Relaxed structures from a DFT study of W at the Σ5 (210)[001] symmetric tilt grain boundary in bcc Mo

They can include metastable forms and reference structures, such as a clean host or a free molecule. Learned potentials proposed many of the starting structures, and made any amorphous part.

A bicrystal and its third vector (Mo145W), relaxed in r2SCAN:
146
Lattice="12.6031 0 0.0003 0 7.0453 0.0002 0.0007 0.0007 26.1934" pbc="T T T"
Mo 9.461 1.683 0.003
Mo 4.412 1.774 0.126
Mo 6.973 1.769 0.295
Mo 2.405 4.192 1.034
Mo 5.538 4.227 1.046
Mo 8.646 4.185 1.039
Mo 11.814 4.157 1.01
Mo 0.783 6.449 1.398
Mo 10.293 6.407 1.431
Mo 7.127 6.349 1.51
Mo 3.928 6.382 1.476
Mo 11.829 1.425 2.278
Mo 2.438 1.411 2.367
Mo 5.538 1.39 2.482
Mo 8.667 1.397 2.454
Mo 0.817 3.531 3.024
Mo 10.247 3.531 3.04
Mo 3.98 3.541 3.07
Mo 7.099 3.531 3.091
Mo 2.388 5.667 3.699
Mo 5.536 5.66 3.745
Mo 8.688 5.659 3.724
Mo 11.842 5.668 3.662
Mo 0.81 0.696 4.399
Mo 10.273 0.694 4.422
Mo 3.956 0.701 4.45
Mo 7.112 0.699 4.471
Mo 2.387 2.835 5.138
Mo 11.84 2.832 5.11
Mo 5.537 2.84 5.198
Mo 8.688 2.835 5.172
Mo 0.81 4.939 5.809
Mo 3.961 4.946 5.847
Mo 10.264 4.938 5.823
Mo 7.112 4.945 5.864
Mo 2.387 0.004 6.534
Mo 11.838 0.001 6.51
Mo 5.536 0.005 6.591
Mo 8.69 0.001 6.561
Mo 0.811 2.106 7.233
Mo 10.264 2.104 7.249
Mo 3.963 2.114 7.274
Mo 7.111 2.112 7.289
Mo 2.385 4.217 7.924
Mo 11.839 4.212 7.898
Mo 5.538 4.217 7.988
Mo 8.69 4.217 7.957
Mo 10.259 6.35 8.646
Mo 0.811 6.352 8.627
Mo 3.969 6.354 8.672
Mo 7.112 6.352 8.694
Mo 2.39 1.392 9.373
W 5.54 1.384 9.444
Mo 8.687 1.385 9.397
Mo 11.838 1.392 9.354
Mo 0.796 3.52 10.006
Mo 10.281 3.511 10.025
Mo 3.947 3.522 10.057
Mo 7.119 3.522 10.073
Mo 2.362 5.654 10.649
Mo 11.838 5.661 10.613
Mo 8.741 5.642 10.725
Mo 5.531 5.63 10.825
Mo 0.826 0.703 11.59
Mo 10.231 0.672 11.621
Mo 3.99 0.644 11.66
Mo 7.082 0.61 11.692
Mo 11.839 2.824 12.052
Mo 2.342 2.868 12.058
Mo 5.515 2.904 12.087
Mo 8.711 2.861 12.065
Mo 0.65 5.286 12.808
Mo 10.688 5.277 12.96
Mo 3.134 5.361 13.103
Mo 8.182 5.279 13.217
Mo 5.624 5.285 13.393
Mo 7.065 2.825 14.143
Mo 0.789 2.896 14.107
Mo 3.958 2.864 14.137
Mo 10.199 2.861 14.131
Mo 2.311 0.646 14.53
Mo 11.82 0.604 14.494
Mo 5.478 0.704 14.61
Mo 8.676 0.669 14.571
Mo 0.777 5.628 15.377
Mo 10.165 5.641 15.462
Mo 3.936 5.656 15.552
Mo 7.065 5.663 15.579
Mo 2.357 3.522 16.138
Mo 11.787 3.522 16.122
Mo 5.504 3.522 16.189
Mo 8.624 3.512 16.166
Mo 0.762 1.385 16.759
Mo 3.915 1.395 16.822
Mo 7.068 1.393 16.841
Mo 10.216 1.386 16.795
Mo 2.331 6.359 17.52
Mo 8.648 6.352 17.546
Mo 11.794 6.356 17.496
Mo 5.492 6.354 17.568
Mo 0.764 4.221 18.207
Mo 10.217 4.219 18.235
Mo 3.916 4.219 18.271
Mo 7.067 4.213 18.296
Mo 2.34 2.115 18.921
Mo 8.643 2.107 18.944
Mo 11.794 2.114 18.906
Mo 5.492 2.108 18.962
Mo 0.765 0.007 19.606
Mo 10.216 0.003 19.631
Mo 3.915 0.006 19.66
Mo 7.068 0.003 19.685
Mo 2.34 4.948 20.346
Mo 11.793 4.947 20.329
Mo 5.493 4.941 20.385
Mo 8.642 4.939 20.37
Mo 0.765 2.842 20.995
Mo 10.217 2.836 21.021
Mo 3.916 2.836 21.055
Mo 7.066 2.834 21.084
Mo 2.346 0.703 21.744
Mo 11.793 0.701 21.723
Mo 5.494 0.698 21.794
Mo 8.633 0.696 21.771
Mo 0.766 5.662 22.45
Mo 3.915 5.669 22.495
Mo 7.064 5.671 22.533
Mo 10.216 5.66 22.47
Mo 2.323 3.543 23.123
Mo 11.807 3.533 23.102
Mo 5.485 3.533 23.169
Mo 8.657 3.533 23.153
Mo 0.765 1.392 23.71
Mo 10.238 1.399 23.743
Mo 3.866 1.413 23.823
Mo 7.074 1.427 23.919
Mo 2.374 6.384 24.718
Mo 11.776 6.351 24.685
Mo 5.521 6.448 24.795
Mo 8.613 6.41 24.761
Mo 0.765 4.23 25.148
Mo 3.896 4.194 25.16
Mo 7.089 4.157 25.184
Mo 10.26 4.185 25.154
Mo 11.948 1.77 25.903
Mo 1.908 1.778 26.06
